Relaxed surfaces of Ti2GaN (P63/mmc)

Miller indices refer to the conventional cell with roughly a = 3.0 Å, c = 13.3 Å. A slab's termination, or an adsorbate's site, needn't be the most stable one. Unless it was free, the lattice is the bulk crystal's, which may come from another functional.

A (10-10) slab with CO added as an adsorbate (CGa24N24OTi48), relaxed in r2SCAN with the first 48 atoms held:
98
Lattice="8.9937 0 0 0 13.253 0 0 0 25.9505" pbc="T T F"
Ga 1.499 3.313 6.299
Ga 4.497 3.313 6.299
Ga 7.495 3.313 6.299
Ti 0 1.149 7.12
Ti 2.998 1.149 7.12
Ti 5.996 1.149 7.12
Ti 0 5.478 7.12
Ti 2.998 5.478 7.12
Ti 5.996 5.478 7.12
N 1.499 6.686 7.768
N 4.497 6.686 7.768
N 7.495 6.686 7.768
N 1.499 13.193 7.768
N 4.497 13.193 7.768
N 7.495 13.193 7.768
Ti 0 7.736 8.704
Ti 2.998 7.736 8.704
Ti 5.996 7.736 8.704
Ti 0 12.143 8.704
Ti 2.998 12.143 8.704
Ti 5.996 12.143 8.704
Ga 0 3.313 8.757
Ga 2.998 3.313 8.757
Ga 5.996 3.313 8.757
Ga 1.499 9.94 9.507
Ga 4.497 9.94 9.507
Ga 7.495 9.94 9.507
Ti 1.499 1.166 9.581
Ti 4.497 1.166 9.581
Ti 7.495 1.166 9.581
Ti 1.499 5.46 9.581
Ti 4.497 5.46 9.581
Ti 7.495 5.46 9.581
N 0 6.637 10.43
N 2.998 6.637 10.43
N 5.996 6.637 10.43
N 0 13.243 10.43
N 2.998 13.243 10.43
N 5.996 13.243 10.43
Ga 1.499 3.313 11.334
Ga 4.497 3.313 11.334
Ga 7.495 3.313 11.334
Ti 1.499 7.774 11.308
Ti 4.497 7.774 11.308
Ti 7.495 7.774 11.308
Ti 1.499 12.106 11.308
Ti 4.497 12.106 11.308
Ti 7.495 12.106 11.308
Ti 0 1.146 12.146
Ti 2.997 1.145 12.144
Ti 5.994 1.145 12.143
Ti 0 5.479 12.147
Ti 3 5.483 12.147
Ti 5.997 5.484 12.147
Ga 2.994 9.939 12.115
Ga 5.999 9.939 12.098
Ga 8.992 9.939 12.105
N 1.496 0.011 13.023
N 4.493 0.004 13.024
N 7.496 0.011 13.022
N 1.498 6.621 13.028
N 4.499 6.622 13.026
N 7.5 6.628 13.026
Ga 0.005 3.321 13.938
Ga 2.998 3.311 13.934
Ga 5.992 3.314 13.927
Ti 0.006 7.782 13.874
Ti 3.005 7.79 13.876
Ti 5.995 7.79 13.878
Ti -0.001 12.075 13.882
Ti 2.987 12.074 13.881
Ti 5.998 12.081 13.878
Ti 1.493 1.126 14.744
Ti 4.489 1.119 14.739
Ti 7.496 1.127 14.739
Ti 1.517 5.511 14.742
Ti 4.496 5.506 14.743
Ti 7.488 5.53 14.739
Ga 1.478 9.894 14.714
Ga 4.502 9.942 14.673
Ga 7.514 9.914 14.727
N 0.008 6.539 15.588
N 2.994 0.076 15.676
N 5.986 0.086 15.669
N 8.988 0.083 15.677
N 2.999 6.573 15.679
N 5.998 6.57 15.682
Ti 4.5 7.779 16.318
Ti 1.5 12.129 16.319
Ti 4.493 12.124 16.323
Ti 7.471 12.15 16.322
Ti 1.454 7.699 16.517
Ti 7.556 7.749 16.49
Ga 3.016 9.959 17.077
Ga 5.979 9.954 17.142
Ga 8.925 10.073 17.132
C 8.859 7.845 17.974
O 0.931 7.491 18.52
